Relaxed structures from a DFT study of the reaction N-H* + SiH3(NMe2) → N-SiH3* + HNMe2 (first ligand exchange) on β-Si3N4(0001) with 6.0 NH2 and 6.0 NH per nm²

They can include metastable forms, forms that only their symmetry keeps from distorting, and reference structures, such as a clean host or a free molecule. Many lattices were held, and may come from another functional. Learned potentials proposed many of the starting structures, and made any amorphous part.

A slab (2 C, 54 H, 70 N and 46 Si atoms), relaxed in r2SCAN+rVV10 with the first 60 atoms held:
172
Lattice="13.1581 0 0 -6.5791 11.3953 0 0 0 25" pbc="T T F"
H 10.907 0.976 6
H 6.859 1.361 6
H 1.971 1.461 6
H 4.328 4.775 6
H 0.28 5.159 6
H 8.55 5.26 6
H -2.251 8.573 6
H 6.859 8.958 6
H 1.971 9.058 6
H 4.546 1.866 6.36
H -0.657 2.727 6.36
H 9.269 3.005 6.359
H -2.033 5.664 6.36
H 5.922 6.525 6.36
H 2.689 6.803 6.359
H 4.546 9.463 6.36
H -0.657 10.323 6.36
H -3.89 10.602 6.359
N 8.772 0 7.197
Si 10.487 0.212 7.197
Si 7.731 1.379 7.197
Si 1.52 2.207 7.197
N -0.203 2.392 7.197
N 4.609 2.426 7.197
N 8.752 2.779 7.197
N 2.193 3.798 7.197
Si 3.908 4.011 7.197
Si 1.152 5.177 7.197
Si 8.099 6.006 7.197
N -1.97 6.225 7.197
N 6.376 6.191 7.197
N 2.173 6.577 7.197
N -4.386 7.597 7.197
Si -2.672 7.809 7.197
Si 7.731 8.975 7.197
Si 1.52 9.804 7.197
N -0.203 9.989 7.197
N 4.609 10.023 7.197
N -4.406 10.375 7.197
N 4.386 0 8.649
N 10.985 1.02 8.649
N 1.97 1.372 8.649
N 6.783 1.406 8.649
Si 5.059 1.591 8.649
Si -1.152 2.42 8.649
Si 9.251 3.586 8.649
N -2.193 3.799 8.649
N 4.406 4.818 8.649
N 0.203 5.205 8.649
N 8.549 5.171 8.649
Si -1.52 5.389 8.649
Si 5.427 6.218 8.649
Si 2.672 7.384 8.649
N 4.386 7.597 8.649
N -2.173 8.617 8.649
N 1.97 8.969 8.649
N 6.782 9.003 8.649
Si 5.059 9.188 8.649
Si -1.152 10.017 8.649
Si -3.908 11.183 8.649
N 8.772 0 10.13
Si 10.493 0.2 10.1
Si 7.738 1.39 10.102
Si 1.506 2.207 10.102
N -0.219 2.392 10.094
N 4.618 2.413 10.094
N 8.759 2.792 10.094
N 2.193 3.798 10.132
Si 3.914 3.999 10.102
Si 1.159 5.188 10.101
Si 8.085 6.006 10.102
N -1.962 6.211 10.094
N 6.36 6.19 10.094
N 2.181 6.589 10.094
N -4.386 7.597 10.132
Si -2.665 7.797 10.102
Si 7.738 8.987 10.101
Si 1.505 9.805 10.1
N -0.219 9.989 10.094
N 4.618 10.01 10.094
N -4.399 10.39 10.094
N 4.386 0.001 11.646
N 10.992 1.002 11.553
N 1.95 1.375 11.557
N 6.795 1.42 11.555
Si 5.076 1.588 11.556
Si -1.163 2.408 11.555
Si 9.246 3.6 11.557
N -2.193 3.798 11.646
N 4.411 4.802 11.556
N 0.215 5.217 11.555
N 8.531 5.174 11.556
Si -1.505 5.384 11.555
Si 5.416 6.207 11.555
Si 2.667 7.4 11.555
N 4.386 7.597 11.647
N -2.168 8.599 11.556
N 1.952 8.972 11.551
N 6.795 9.018 11.556
Si 5.074 9.184 11.555
Si -1.163 10.005 11.556
Si -3.911 11.199 11.556
N -0.159 2.42 12.939
N 4.562 2.453 12.937
N 8.754 2.723 12.938
N -2.017 6.249 12.937
N 6.422 6.221 12.937
N 2.172 6.523 12.936
N -0.158 10.013 12.938
N 4.56 10.047 12.938
N -4.4 10.32 12.938
Si 10.475 0.227 13.014
Si 7.724 1.361 13.018
Si 1.535 2.209 13.019
Si 3.897 4.025 13.018
Si 1.144 5.161 13.017
Si 8.117 6.006 13.019
Si -2.679 7.822 13.018
Si 7.727 8.958 13.015
Si 1.536 9.805 13.013
N 2.192 3.798 13.184
N -4.385 7.596 13.183
N 2.192 11.393 13.172
H 4.144 1.819 13.62
H 9.511 2.671 13.622
H -0.498 3.102 13.619
H -2.437 5.616 13.619
H 2.928 6.483 13.622
H 6.084 6.901 13.62
H 4.116 9.414 13.607
H -3.636 10.266 13.614
H -0.491 10.696 13.62
N 10.906 1.126 14.425
N 6.725 1.286 14.426
N 2.098 1.372 14.424
N 4.34 4.928 14.426
N 0.142 5.091 14.425
N 8.678 5.174 14.424
N -2.24 8.725 14.425
N 6.715 8.899 14.419
N 2.112 8.979 14.414
H 1.793 0.415 14.542
H 11.89 1.334 14.543
H 5.324 5.13 14.547
H 6.032 9.642 14.501
H 6.058 2.034 14.564
H 8.376 4.217 14.553
H -0.524 5.839 14.557
H 1.785 8.037 14.581
H -1.259 8.939 14.553
H 10.515 0.718 15.268
H 7.224 1.07 15.279
H 2.021 1.898 15.284
H 3.926 4.582 15.282
H 0.643 4.884 15.279
H 8.611 5.705 15.283
H -2.661 8.393 15.283
H 7.217 8.754 15.287
H 2.117 9.54 15.255
H 4.618 8.645 16.325
H 5.821 10.839 16.531
H 3.058 8.467 17.134
C 4.038 8.945 17.207
H 1.306 10.393 17.337
N 3.897 10.394 17.253
H 11.612 0.762 17.408
C 5.175 11.073 17.387
H 9.044 1.139 17.52
Si 2.477 11.103 17.912
H 4.545 8.554 18.103
H 5.711 10.78 18.304
H 2.353 11.04 19.399

A slab (2 C, 54 H, 70 N and 46 Si atoms), relaxed in r2SCAN+rVV10 with the first 60 atoms held:
172
Lattice="13.1581 0 0 -6.5791 11.3953 0 0 0 25" pbc="T T F"
H 10.907 0.976 6
H 6.859 1.361 6
H 1.971 1.461 6
H 4.328 4.775 6
H 0.28 5.159 6
H 8.55 5.26 6
H -2.251 8.573 6
H 6.859 8.958 6
H 1.971 9.058 6
H 4.546 1.866 6.36
H -0.657 2.727 6.36
H 9.269 3.005 6.359
H -2.033 5.664 6.36
H 5.922 6.525 6.36
H 2.689 6.803 6.359
H 4.546 9.463 6.36
H -0.657 10.323 6.36
H -3.89 10.602 6.359
N 8.772 0 7.197
Si 10.487 0.212 7.197
Si 7.731 1.379 7.197
Si 1.52 2.207 7.197
N -0.203 2.392 7.197
N 4.609 2.426 7.197
N 8.752 2.779 7.197
N 2.193 3.798 7.197
Si 3.908 4.011 7.197
Si 1.152 5.177 7.197
Si 8.099 6.006 7.197
N -1.97 6.225 7.197
N 6.376 6.191 7.197
N 2.173 6.577 7.197
N -4.386 7.597 7.197
Si -2.672 7.809 7.197
Si 7.731 8.975 7.197
Si 1.52 9.804 7.197
N -0.203 9.989 7.197
N 4.609 10.023 7.197
N -4.406 10.375 7.197
N 4.386 0 8.649
N 10.985 1.02 8.649
N 1.97 1.372 8.649
N 6.783 1.406 8.649
Si 5.059 1.591 8.649
Si -1.152 2.42 8.649
Si 9.251 3.586 8.649
N -2.193 3.799 8.649
N 4.406 4.818 8.649
N 0.203 5.205 8.649
N 8.549 5.171 8.649
Si -1.52 5.389 8.649
Si 5.427 6.218 8.649
Si 2.672 7.384 8.649
N 4.386 7.597 8.649
N -2.173 8.617 8.649
N 1.97 8.969 8.649
N 6.782 9.003 8.649
Si 5.059 9.188 8.649
Si -1.152 10.017 8.649
Si -3.908 11.183 8.649
Si 10.493 0.2 10.103
Si 7.739 1.39 10.102
Si 1.504 2.208 10.102
N -0.221 2.391 10.096
N 4.617 2.414 10.092
N 8.761 2.791 10.093
N 2.192 3.798 10.132
Si 3.913 3.998 10.1
Si 1.159 5.189 10.102
Si 8.086 6.007 10.102
N -1.962 6.211 10.094
N 6.361 6.19 10.095
N 2.183 6.59 10.095
N -4.386 7.598 10.132
Si -2.664 7.797 10.102
Si 7.739 8.988 10.099
Si 1.506 9.802 10.104
N -0.218 9.986 10.093
N 4.618 10.009 10.096
N -4.4 10.39 10.092
N 2.193 11.393 10.132
N 4.386 0.002 11.634
N 10.99 0.998 11.56
N 1.948 1.375 11.555
N 6.796 1.424 11.552
Si 5.078 1.586 11.55
Si -1.165 2.405 11.559
Si 9.246 3.601 11.555
N -2.193 3.797 11.646
N 4.412 4.8 11.555
N 0.217 5.223 11.557
N 8.531 5.175 11.556
Si -1.505 5.384 11.556
Si 5.418 6.205 11.556
Si 2.67 7.398 11.556
N -2.167 8.598 11.555
N 1.949 8.968 11.562
N 6.796 9.021 11.555
Si 5.075 9.185 11.557
Si -1.165 10.006 11.552
Si -3.909 11.202 11.55
N 4.388 7.596 11.651
N -0.16 2.418 12.941
N 4.559 2.446 12.93
N 8.751 2.726 12.935
N -2.015 6.249 12.938
N 6.424 6.225 12.938
N 2.193 6.516 12.946
N -0.166 10.025 12.931
N 4.55 10.047 12.94
N -4.388 10.321 12.931
Si 10.465 0.228 13.024
Si 7.716 1.368 13.022
Si 1.535 2.207 13.019
Si 3.897 4.013 13.01
Si 1.144 5.16 13.02
Si 8.12 6.006 13.02
Si -2.673 7.823 13.022
Si 7.741 8.96 13.005
Si 1.525 9.808 13.022
N 8.761 0.001 13.175
N 2.192 3.798 13.18
N -4.381 7.595 13.181
H 4.151 1.812 13.617
H 9.503 2.685 13.625
H -0.499 3.097 13.624
H -2.432 5.616 13.622
H 2.983 6.404 13.585
H 6.083 6.899 13.624
H 4.135 9.415 13.625
H -3.622 10.262 13.604
H -0.51 10.696 13.62
N 10.902 1.116 14.436
N 6.719 1.303 14.421
N 2.104 1.375 14.421
N 4.346 4.915 14.415
N 0.143 5.096 14.426
N 8.676 5.173 14.426
H 1.89 7.969 14.361
N -2.246 8.728 14.427
N 6.732 8.948 14.414
H 1.816 0.414 14.545
H 5.331 5.107 14.544
H -0.522 5.848 14.549
N 2.014 8.977 14.457
H 6.14 9.77 14.463
H 11.874 1.344 14.587
H 6.052 2.042 14.586
H 8.365 4.221 14.562
H -1.276 8.964 14.584
H 10.432 0.824 15.284
H 7.154 0.974 15.272
H 2.037 1.9 15.283
H 3.915 4.596 15.274
H 0.648 4.913 15.283
H 8.622 5.709 15.283
H -2.692 8.424 15.282
H 7.256 8.829 15.274
H 4.265 7.253 15.494
H 4.832 9.462 15.913
Si 1.643 9.608 16.023
H 0.198 10.036 16.035
H 2.348 10.871 16.365
C 4.425 7.575 16.524
N 4.259 9.011 16.617
H 5.42 7.221 16.845
H 1.708 8.585 17.093
H 3.673 7.086 17.156
C 4.558 9.541 17.932
H 4.463 10.63 17.925
H 5.565 9.277 18.297
H 3.831 9.146 18.649

A slab (2 C, 54 H, 70 N and 46 Si atoms), relaxed in r2SCAN+rVV10 with the first 60 atoms held:
172
Lattice="13.1581 0 0 -6.5791 11.3953 0 0 0 25" pbc="T T F"
H 10.907 0.976 6
H 6.859 1.361 6
H 1.971 1.461 6
H 4.328 4.775 6
H 0.28 5.159 6
H 8.55 5.26 6
H -2.251 8.573 6
H 6.859 8.958 6
H 1.971 9.058 6
H 4.546 1.866 6.36
H -0.657 2.727 6.36
H 9.269 3.005 6.359
H -2.033 5.664 6.36
H 5.922 6.525 6.36
H 2.689 6.803 6.359
H 4.546 9.463 6.36
H -0.657 10.323 6.36
H -3.89 10.602 6.359
N 8.772 0 7.197
Si 10.487 0.212 7.197
Si 7.731 1.379 7.197
Si 1.52 2.207 7.197
N -0.203 2.392 7.197
N 4.609 2.426 7.197
N 8.752 2.779 7.197
N 2.193 3.798 7.197
Si 3.908 4.011 7.197
Si 1.152 5.177 7.197
Si 8.099 6.006 7.197
N -1.97 6.225 7.197
N 6.376 6.191 7.197
N 2.173 6.577 7.197
N -4.386 7.597 7.197
Si -2.672 7.809 7.197
Si 7.731 8.975 7.197
Si 1.52 9.804 7.197
N -0.203 9.989 7.197
N 4.609 10.023 7.197
N -4.406 10.375 7.197
N 4.386 0 8.649
N 10.985 1.02 8.649
N 1.97 1.372 8.649
N 6.783 1.406 8.649
Si 5.059 1.591 8.649
Si -1.152 2.42 8.649
Si 9.251 3.586 8.649
N -2.193 3.799 8.649
N 4.406 4.818 8.649
N 0.203 5.205 8.649
N 8.549 5.171 8.649
Si -1.52 5.389 8.649
Si 5.427 6.218 8.649
Si 2.672 7.384 8.649
N 4.386 7.597 8.649
N -2.173 8.617 8.649
N 1.97 8.969 8.649
N 6.782 9.003 8.649
Si 5.059 9.188 8.649
Si -1.152 10.017 8.649
Si -3.908 11.183 8.649
N 8.772 -0.001 10.132
Si 10.493 0.199 10.101
Si 7.738 1.39 10.102
Si 1.506 2.207 10.102
N -0.218 2.389 10.092
N 4.618 2.413 10.095
N 8.758 2.792 10.092
N 2.193 3.798 10.132
Si 3.914 3.998 10.102
Si 1.16 5.19 10.101
Si 8.084 6.008 10.101
N -1.962 6.213 10.092
N 6.359 6.19 10.094
N 2.181 6.591 10.095
N -4.386 7.598 10.132
Si -2.665 7.798 10.101
Si 7.738 8.988 10.102
Si 1.505 9.804 10.102
N -0.22 9.989 10.096
N 4.618 10.009 10.094
N -4.398 10.39 10.096
Si -1.167 2.409 11.549
Si 9.247 3.604 11.549
Si -1.504 5.383 11.549
N 4.387 0 11.649
N 10.992 1 11.554
N 1.949 1.375 11.56
N 6.797 1.423 11.558
Si 5.077 1.587 11.557
N -2.193 3.799 11.633
N 4.409 4.8 11.557
N 0.216 5.221 11.555
N 8.529 5.175 11.554
Si 5.414 6.206 11.556
Si 2.667 7.401 11.557
N 4.386 7.598 11.646
N -2.166 8.597 11.557
N 1.949 8.973 11.558
N 6.796 9.02 11.558
Si 5.076 9.184 11.556
Si -1.164 10.004 11.558
Si -3.911 11.199 11.558
N -0.167 2.434 12.931
N 4.551 2.45 12.935
N 8.768 2.727 12.929
N -2.024 6.239 12.931
N 6.42 6.22 12.937
N 2.176 6.523 12.938
N -0.159 10.024 12.942
N 4.56 10.048 12.938
N -4.4 10.321 12.942
Si 10.478 0.227 13.018
Si 7.734 1.371 13.018
Si 1.525 2.215 13.015
Si 3.892 4.026 13.021
Si 1.143 5.164 13.018
Si 8.113 6.005 13.017
Si -2.683 7.812 13.014
Si 7.726 8.959 13.02
Si 1.536 9.809 13.02
N 8.773 0.002 13.184
N 2.188 3.799 13.184
N 8.771 7.594 13.182
H 4.162 1.819 13.634
H 9.525 2.682 13.613
H -0.505 3.119 13.608
H -2.446 5.605 13.611
H 2.935 6.471 13.62
H 6.084 6.903 13.618
H 4.135 9.414 13.616
H -3.644 10.278 13.627
H -0.497 10.713 13.616
N 10.92 1.132 14.422
N 6.738 1.34 14.421
N 2.02 1.372 14.449
N 4.337 4.927 14.426
N 0.139 5.098 14.424
N 8.674 5.169 14.422
N -2.224 8.695 14.422
N 6.723 8.893 14.425
N 2.097 8.976 14.425
H 1.677 0.42 14.521
H 11.9 1.346 14.549
H 6.087 2.105 14.541
H 8.364 4.215 14.549
H 5.321 5.138 14.539
H -0.537 5.841 14.545
H -1.239 8.9 14.529
H 6.043 9.633 14.544
H 1.796 8.02 14.558
H -2.21 11.287 15.244
H 10.491 0.814 15.281
H 7.182 1.098 15.297
H 1.786 1.893 15.288
H 3.94 4.565 15.284
H 0.639 4.907 15.282
H 8.599 5.7 15.28
H -2.638 8.374 15.287
H 7.219 8.703 15.287
H 2.045 9.509 15.283
H 4.28 2.18 16.219
H -0.345 10.059 16.319
Si 4.278 0.713 16.459
H 2.995 0.401 17.168
C -0.236 10.475 17.324
N 5.677 0.361 17.409
H 0.84 10.588 17.527
H -0.623 9.735 18.046
C 5.887 1.039 18.67
H 5.391 2.013 18.665
H 6.958 1.212 18.845
H 5.5 0.467 19.53

A slab (2 C, 54 H, 70 N and 46 Si atoms), relaxed in r2SCAN+rVV10 with the first 60 atoms held:
172
Lattice="13.1581 0 0 -6.5791 11.3953 0 0 0 25" pbc="T T F"
H 10.907 0.976 6
H 6.859 1.361 6
H 1.971 1.461 6
H 4.328 4.775 6
H 0.28 5.159 6
H 8.55 5.26 6
H -2.251 8.573 6
H 6.859 8.958 6
H 1.971 9.058 6
H 4.546 1.866 6.36
H -0.657 2.727 6.36
H 9.269 3.005 6.359
H -2.033 5.664 6.36
H 5.922 6.525 6.36
H 2.689 6.803 6.359
H 4.546 9.463 6.36
H -0.657 10.323 6.36
H -3.89 10.602 6.359
N 8.772 0 7.197
Si 10.487 0.212 7.197
Si 7.731 1.379 7.197
Si 1.52 2.207 7.197
N -0.203 2.392 7.197
N 4.609 2.426 7.197
N 8.752 2.779 7.197
N 2.193 3.798 7.197
Si 3.908 4.011 7.197
Si 1.152 5.177 7.197
Si 8.099 6.006 7.197
N -1.97 6.225 7.197
N 6.376 6.191 7.197
N 2.173 6.577 7.197
N -4.386 7.597 7.197
Si -2.672 7.809 7.197
Si 7.731 8.975 7.197
Si 1.52 9.804 7.197
N -0.203 9.989 7.197
N 4.609 10.023 7.197
N -4.406 10.375 7.197
N 4.386 0 8.649
N 10.985 1.02 8.649
N 1.97 1.372 8.649
N 6.783 1.406 8.649
Si 5.059 1.591 8.649
Si -1.152 2.42 8.649
Si 9.251 3.586 8.649
N -2.193 3.799 8.649
N 4.406 4.818 8.649
N 0.203 5.205 8.649
N 8.549 5.171 8.649
Si -1.52 5.389 8.649
Si 5.427 6.218 8.649
Si 2.672 7.384 8.649
N 4.386 7.597 8.649
N -2.173 8.617 8.649
N 1.97 8.969 8.649
N 6.782 9.003 8.649
Si 5.059 9.188 8.649
Si -1.152 10.017 8.649
Si -3.908 11.183 8.649
N 8.772 0 10.131
Si 10.493 0.2 10.101
Si 7.738 1.391 10.101
Si 1.505 2.208 10.101
N -0.219 2.392 10.094
N 4.617 2.413 10.093
N 8.759 2.793 10.094
N 2.193 3.799 10.132
Si 3.914 3.999 10.101
Si 1.159 5.189 10.102
Si 8.085 6.006 10.102
N -1.962 6.211 10.094
N 6.36 6.19 10.094
N 2.181 6.59 10.094
N -4.386 7.597 10.132
Si -2.665 7.797 10.102
Si 7.738 8.987 10.102
Si 1.506 9.805 10.1
N -0.219 9.988 10.093
N 4.618 10.01 10.095
N -4.4 10.39 10.094
N 4.384 -0.001 11.643
N 10.991 1.002 11.555
N 1.95 1.376 11.556
N 6.794 1.42 11.555
Si 5.075 1.585 11.553
Si -1.163 2.408 11.555
Si 9.246 3.601 11.556
N -2.193 3.798 11.646
N 4.413 4.801 11.555
N 0.216 5.22 11.557
N 8.531 5.175 11.556
Si -1.504 5.385 11.556
Si 5.417 6.207 11.555
Si 2.669 7.401 11.554
N 4.387 7.597 11.648
N -2.167 8.599 11.555
N 1.952 8.973 11.554
N 6.795 9.018 11.557
Si 5.075 9.186 11.558
Si -1.165 10.006 11.553
Si -3.914 11.199 11.556
N -0.157 2.425 12.936
N 4.558 2.446 12.935
N 8.753 2.725 12.938
N -2.017 6.249 12.937
N 6.423 6.222 12.937
N 2.179 6.523 12.936
N -0.159 10.021 12.934
N 4.561 10.05 12.94
N -4.403 10.322 12.938
Si 10.476 0.229 13.019
Si 7.723 1.364 13.018
Si 1.536 2.21 13.018
Si 3.898 4.02 13.014
Si 1.146 5.162 13.019
Si 8.118 6.008 13.019
Si -2.68 7.823 13.018
Si 7.725 8.96 13.019
Si 1.535 9.81 13.013
N 8.772 0.001 13.178
N 2.194 3.799 13.183
N -4.385 7.597 13.183
H 4.134 1.813 13.615
H 9.515 2.67 13.617
H -0.497 3.105 13.617
H -2.439 5.616 13.618
H 2.941 6.475 13.614
H 6.088 6.908 13.615
H 4.149 9.419 13.63
H -3.642 10.273 13.618
H -0.495 10.705 13.614
N 10.912 1.145 14.418
N 6.721 1.29 14.424
N 2.098 1.376 14.424
N 4.356 4.917 14.421
N 0.146 5.097 14.427
N 8.678 5.175 14.424
N -2.237 8.726 14.423
N 6.722 8.886 14.427
N 2.078 8.971 14.424
H 11.897 1.347 14.537
H 5.344 5.112 14.523
H 1.74 8.024 14.538
H -1.256 8.939 14.549
H 1.788 0.422 14.55
H 6.047 2.033 14.553
H 8.377 4.218 14.553
H -0.527 5.84 14.556
H 6.054 9.634 14.564
H 10.513 0.783 15.274
H 7.218 1.084 15.281
H 2.023 1.907 15.282
H 3.962 4.558 15.282
H 0.638 4.884 15.285
H 8.618 5.706 15.283
H -2.66 8.401 15.283
H 7.229 8.689 15.281
H 1.96 9.507 15.276
H 2.917 6.69 15.983
H 5.512 6.825 16.248
H 4.465 10.122 16.244
C 2.865 6.968 17.045
H 1.949 7.543 17.207
C 5.273 7.008 17.306
N 4.023 7.728 17.476
Si 4.046 9.439 17.505
H 2.788 6.041 17.633
H 5.222 6.038 17.819
H 6.098 7.575 17.751
H 2.67 9.903 17.821
H 5.005 9.88 18.55

A slab (2 C, 54 H, 70 N and 46 Si atoms), relaxed in r2SCAN+rVV10 with the first 60 atoms held:
172
Lattice="13.1581 0 0 -6.5791 11.3953 0 0 0 25" pbc="T T F"
H 10.907 0.976 6
H 6.859 1.361 6
H 1.971 1.461 6
H 4.328 4.775 6
H 0.28 5.159 6
H 8.55 5.26 6
H -2.251 8.573 6
H 6.859 8.958 6
H 1.971 9.058 6
H 4.546 1.866 6.36
H -0.657 2.727 6.36
H 9.269 3.005 6.359
H -2.033 5.664 6.36
H 5.922 6.525 6.36
H 2.689 6.803 6.359
H 4.546 9.463 6.36
H -0.657 10.323 6.36
H -3.89 10.602 6.359
N 8.772 0 7.197
Si 10.487 0.212 7.197
Si 7.731 1.379 7.197
Si 1.52 2.207 7.197
N -0.203 2.392 7.197
N 4.609 2.426 7.197
N 8.752 2.779 7.197
N 2.193 3.798 7.197
Si 3.908 4.011 7.197
Si 1.152 5.177 7.197
Si 8.099 6.006 7.197
N -1.97 6.225 7.197
N 6.376 6.191 7.197
N 2.173 6.577 7.197
N -4.386 7.597 7.197
Si -2.672 7.809 7.197
Si 7.731 8.975 7.197
Si 1.52 9.804 7.197
N -0.203 9.989 7.197
N 4.609 10.023 7.197
N -4.406 10.375 7.197
N 4.386 0 8.649
N 10.985 1.02 8.649
N 1.97 1.372 8.649
N 6.783 1.406 8.649
Si 5.059 1.591 8.649
Si -1.152 2.42 8.649
Si 9.251 3.586 8.649
N -2.193 3.799 8.649
N 4.406 4.818 8.649
N 0.203 5.205 8.649
N 8.549 5.171 8.649
Si -1.52 5.389 8.649
Si 5.427 6.218 8.649
Si 2.672 7.384 8.649
N 4.386 7.597 8.649
N -2.173 8.617 8.649
N 1.97 8.969 8.649
N 6.782 9.003 8.649
Si 5.059 9.188 8.649
Si -1.152 10.017 8.649
Si -3.908 11.183 8.649
N 8.773 0 10.132
Si 10.494 0.2 10.102
Si 7.739 1.39 10.101
Si 1.506 2.208 10.101
N -0.219 2.39 10.094
N 4.617 2.413 10.094
N 8.759 2.792 10.093
N 2.193 3.798 10.134
Si 3.914 3.999 10.102
Si 1.159 5.189 10.102
Si 8.085 6.007 10.101
N -1.962 6.212 10.093
N 6.36 6.19 10.094
N 2.181 6.591 10.094
N -4.386 7.597 10.13
Si -2.665 7.797 10.101
Si 7.738 8.988 10.102
Si 1.506 9.805 10.101
N -0.219 9.989 10.095
N 4.619 10.01 10.095
N -4.398 10.39 10.095
N 4.387 0.001 11.649
N 10.992 1.001 11.556
N 1.951 1.376 11.556
N 6.794 1.42 11.555
Si 5.075 1.588 11.556
Si -1.164 2.407 11.555
Si 9.247 3.602 11.553
N -2.193 3.797 11.642
N 4.411 4.802 11.555
N 0.216 5.218 11.555
N 8.53 5.174 11.555
Si -1.504 5.383 11.553
Si 5.416 6.207 11.555
Si 2.668 7.401 11.555
N 4.387 7.598 11.646
N -2.167 8.599 11.556
N 1.953 8.973 11.554
N 6.796 9.02 11.558
Si 5.076 9.185 11.557
Si -1.163 10.005 11.556
Si -3.912 11.199 11.556
N -0.159 2.423 12.937
N 4.56 2.453 12.936
N 8.758 2.724 12.935
N -2.02 6.245 12.934
N 6.422 6.22 12.937
N 2.175 6.525 12.935
N -0.156 10.018 12.938
N 4.562 10.048 12.94
N -4.399 10.32 12.94
Si 10.477 0.226 13.019
Si 7.727 1.363 13.014
Si 1.535 2.213 13.016
Si 3.896 4.027 13.018
Si 1.144 5.165 13.018
Si 8.116 6.007 13.017
Si -2.682 7.818 13.015
Si 7.726 8.96 13.02
Si 1.539 9.805 13.018
N 8.772 0 13.181
N 2.192 3.801 13.181
N -4.386 7.596 13.182
H 4.136 1.82 13.617
H 9.519 2.672 13.614
H -0.497 3.107 13.617
H -2.439 5.611 13.616
H 2.93 6.482 13.621
H 6.084 6.902 13.618
H 4.135 9.414 13.618
H -3.635 10.268 13.616
H -0.495 10.696 13.622
N 10.912 1.133 14.424
N 6.724 1.312 14.423
N 2.096 1.377 14.42
N 4.339 4.927 14.425
N 0.142 5.098 14.425
N 8.676 5.171 14.422
N -2.226 8.712 14.423
N 6.726 8.892 14.428
N 2.106 8.973 14.422
H 1.78 0.423 14.54
H 6.072 2.078 14.536
H 8.371 4.215 14.546
H -1.236 8.894 14.53
H 11.892 1.343 14.558
H 5.32 5.137 14.553
H -0.525 5.848 14.553
H 1.78 8.026 14.558
H 6.048 9.632 14.555
H 10.481 0.807 15.28
H 7.233 1.132 15.281
H 2.008 1.905 15.279
H 3.911 4.605 15.283
H 0.641 4.9 15.282
H 8.603 5.699 15.282
H -2.615 8.344 15.283
H 7.22 8.687 15.286
H 2.02 9.513 15.273
H 4.919 0.27 15.951
H -3.187 10.792 16.046
C -2.424 11.308 16.645
H -0.226 8.47 16.697
H 0.606 10.709 16.859
H 3.68 0.785 17.119
Si -0.304 9.727 17.505
N -1.85 10.439 17.657
H -3.568 9.24 18.023
C -2.841 9.879 18.552
H 0.182 9.384 18.866
H -3.408 10.679 19.045
H -2.363 9.277 19.329
